Relaxed surfaces of Hf2ZrSi2Se (Pmmn)

Miller indices refer to the conventional cell with roughly a = 3.6 Å, b = 3.7 Å, c = 15.3 Å. A slab's termination, or an adsorbate's site, needn't be the most stable one. Unless it was free, the lattice is the bulk crystal's, which may come from another functional.

A (001) slab (4 Hf, 2 Se, 4 Si and 2 Zr atoms), relaxed in RPBE:
12
Lattice="3.7027 0 0 0 3.7747 0 0 0 28.6354" pbc="T T F"
Se 0.926 2.831 7.5
Zr 2.777 0.944 8.413
Hf 0.926 2.831 10.398
Si 2.777 0.944 11.081
Si 2.777 2.831 12.62
Hf 0.926 0.944 13.292
Hf 2.777 2.831 15.343
Si 0.926 0.944 16.016
Si 0.926 2.831 17.555
Hf 2.777 0.944 18.237
Zr 0.926 2.831 20.223
Se 2.777 0.944 21.136

A (001) slab with O added as an adsorbate (16 Hf, 1 O, 8 Se, 16 Si and 8 Zr atoms), relaxed in RPBE with the first 24 atoms held:
49
Lattice="0 7.5494 0 -7.4053 -3.7747 0 0 0 28.6354" pbc="T T F"
Se -6.48 -0.944 6.25
Se -2.777 -0.944 6.25
Se -6.48 2.831 6.25
Se -2.777 2.831 6.25
Zr -4.628 0.944 7.163
Zr -0.926 0.944 7.163
Zr -4.628 4.718 7.163
Zr -0.926 4.718 7.163
Hf -6.48 -0.944 9.148
Hf -2.777 -0.944 9.148
Hf -6.48 2.831 9.148
Hf -2.777 2.831 9.148
Si -4.628 0.944 9.831
Si -0.926 0.944 9.831
Si -4.628 4.718 9.831
Si -0.926 4.718 9.831
Si -4.628 -0.944 11.37
Si -4.628 2.831 11.37
Si -0.926 2.831 11.37
Si -0.926 6.606 11.37
Hf -6.48 -2.831 12.042
Hf -6.48 0.944 12.042
Hf -2.777 0.944 12.042
Hf -2.777 4.718 12.042
Hf -4.634 -0.944 14.09
Hf -4.639 2.831 14.094
Hf -0.92 2.831 14.09
Hf -0.915 6.606 14.094
Si -6.48 -2.813 14.779
Si -6.48 0.925 14.779
Si -2.777 0.944 14.767
Si -2.777 4.718 14.767
Si -2.78 -0.944 16.314
Si -6.48 2.831 16.323
Si -2.774 2.831 16.314
Si -6.48 -0.944 16.413
Hf -0.934 0.936 16.987
Hf -4.62 0.95 16.987
Hf -4.62 4.711 16.987
Hf -0.934 4.725 16.987
Zr -2.842 -0.944 18.978
Zr -6.48 2.83 18.986
Zr -2.712 2.831 18.978
Zr -6.48 -0.944 19.648
Se -1.001 0.844 19.842
Se -4.553 1.043 19.842
Se -4.553 4.619 19.842
Se -1.001 4.817 19.842
O -6.48 -0.943 21.426

A (001) slab (16 Hf, 8 Se, 16 Si and 8 Zr atoms), relaxed in RPBE with the first 24 atoms held:
48
Lattice="0 7.5494 0 -7.4053 -3.7747 0 0 0 28.6354" pbc="T T F"
Se -6.48 -0.944 6.25
Se -2.777 -0.944 6.25
Se -6.48 2.831 6.25
Se -2.777 2.831 6.25
Zr -4.628 0.944 7.163
Zr -0.926 0.944 7.163
Zr -4.628 4.718 7.163
Zr -0.926 4.718 7.163
Hf -6.48 -0.944 9.148
Hf -2.777 -0.944 9.148
Hf -6.48 2.831 9.148
Hf -2.777 2.831 9.148
Si -4.628 0.944 9.831
Si -0.926 0.944 9.831
Si -4.628 4.718 9.831
Si -0.926 4.718 9.831
Si -4.628 -0.944 11.37
Si -4.628 2.831 11.37
Si -0.926 2.831 11.37
Si -0.926 6.606 11.37
Hf -6.48 -2.831 12.042
Hf -6.48 0.944 12.042
Hf -2.777 0.944 12.042
Hf -2.777 4.718 12.042
Hf -4.627 -0.944 14.096
Hf -4.629 2.831 14.097
Hf -0.927 2.831 14.096
Hf -0.926 6.606 14.097
Si -6.48 -2.831 14.767
Si -6.48 0.944 14.767
Si -2.777 0.944 14.769
Si -2.777 4.718 14.769
Si -6.48 -0.944 16.305
Si -2.777 -0.944 16.309
Si -6.48 2.831 16.309
Si -2.777 2.831 16.309
Hf -4.628 0.944 16.991
Hf -0.926 0.943 16.991
Hf -4.628 4.718 16.991
Hf -0.926 4.719 16.991
Zr -6.48 -0.944 18.977
Zr -2.778 -0.944 18.978
Zr -6.48 2.83 18.978
Zr -2.776 2.831 18.978
Se -4.628 0.944 19.889
Se -0.926 0.943 19.889
Se -4.628 4.718 19.889
Se -0.926 4.718 19.889
